Relaxed crystal structures

La5Ni24Rh2Ir6 (P6/mmm), relaxed in r2SCAN:
{"group": "P6/mmm", "cell": {"a": 8.685, "c": 8.034}, "sites": [["La", "1b", 0, 0, 0.5], ["La", "2c", "1/3", "2/3", 0], ["La", "2d", "1/3", "2/3", 0.5], ["Rh", "2e", 0, 0, 0.1556], ["Ir", "6i", 0.5, 0, 0.2305], ["Ni", "6j", 0.2825, 0, 0], ["Ni", "6k", 0.3466, 0, 0.5], ["Ni", "12o", 0.1651, 0.3302, 0.2571]]}
